Relaxed structures from a DFT study of the gas-phase reaction HfCp2Cl2 + Si(OH)(CH3)(OSiH3)2 → Hf(OSi(CH3)(OSiH3)2)CpCl2 + CpH; second reactant: a molecular model of a silanol beside a methyl, surface modeled: a low-k organosilicate

They can include metastable forms and fragments. Learned potentials proposed many of the starting structures.

A free molecule (6 C, 2 Cl, 14 H, 1 Hf, 3 O and 3 Si atoms, singlet), relaxed in ωB97X-D3(BJ):
29
pbc="F F F"
Hf -0.736 1.627 1.165
C -2.414 -2.648 0.012
H -2.26 -3.613 -0.496
H -2.747 -2.847 1.042
H -3.217 -2.106 -0.511
Si -0.862 -1.66 0.015
O -1.06 -0.242 0.789
O 0.351 -2.483 0.744
Si 1.534 -2.04 1.797
H 2.608 -3.061 1.734
H 2.094 -0.718 1.405
H 0.996 -1.95 3.175
O -0.379 -1.345 -1.522
Si 0.934 -1.807 -2.393
H 0.894 -3.262 -2.68
H 2.184 -1.494 -1.65
H 0.923 -1.042 -3.664
C -0.629 3.227 -0.743
H -1.55 3.727 -1.04
C 0.296 3.696 0.228
H 0.208 4.618 0.803
C 1.337 2.738 0.34
H 2.188 2.794 1.016
C 1.048 1.672 -0.55
H 1.646 0.77 -0.681
C -0.167 1.976 -1.222
H -0.666 1.335 -1.949
Cl -2.888 2.526 1.558
Cl 0.333 1.611 3.275

The reactants' complex (11 C, 2 Cl, 20 H, 1 Hf, 3 O and 3 Si atoms, singlet), relaxed in ωB97X-D3(BJ):
40
pbc="F F F"
Hf 1.836 1.469 0.619
C 1.073 1.884 -1.727
H 0 1.917 -1.911
C 1.905 2.983 -1.379
H 1.578 4.012 -1.237
C 3.221 2.498 -1.21
H 4.086 3.088 -0.915
C 3.204 1.095 -1.409
H 4.066 0.432 -1.35
C 1.871 0.72 -1.751
H 1.522 -0.284 -1.987
C 2.889 -0.294 2.04
H 3.929 -0.152 2.331
C 2.43 -0.932 0.865
H 3.052 -1.402 0.106
C 1.008 -0.852 0.848
H 0.35 -1.241 0.074
C 0.598 -0.195 2.035
H -0.43 0.03 2.309
C 1.754 0.17 2.759
H 1.778 0.737 3.69
Cl -0.217 2.692 1.119
Cl 3.323 2.877 1.88
C -4.579 0.169 -0.063
H -4.604 0.924 0.737
H -4.898 0.648 -1.001
H -5.303 -0.621 0.188
Si -2.884 -0.535 -0.234
O -1.757 0.564 -0.678
H -1.476 1.258 -0.06
O -2.839 -1.666 -1.418
Si -1.749 -1.981 -2.605
H -2.121 -3.269 -3.237
H -1.746 -0.902 -3.624
H -0.378 -2.103 -2.038
O -2.445 -1.246 1.174
Si -2.093 -2.777 1.651
H -3.336 -3.587 1.732
H -1.16 -3.422 0.69
H -1.457 -2.707 2.988
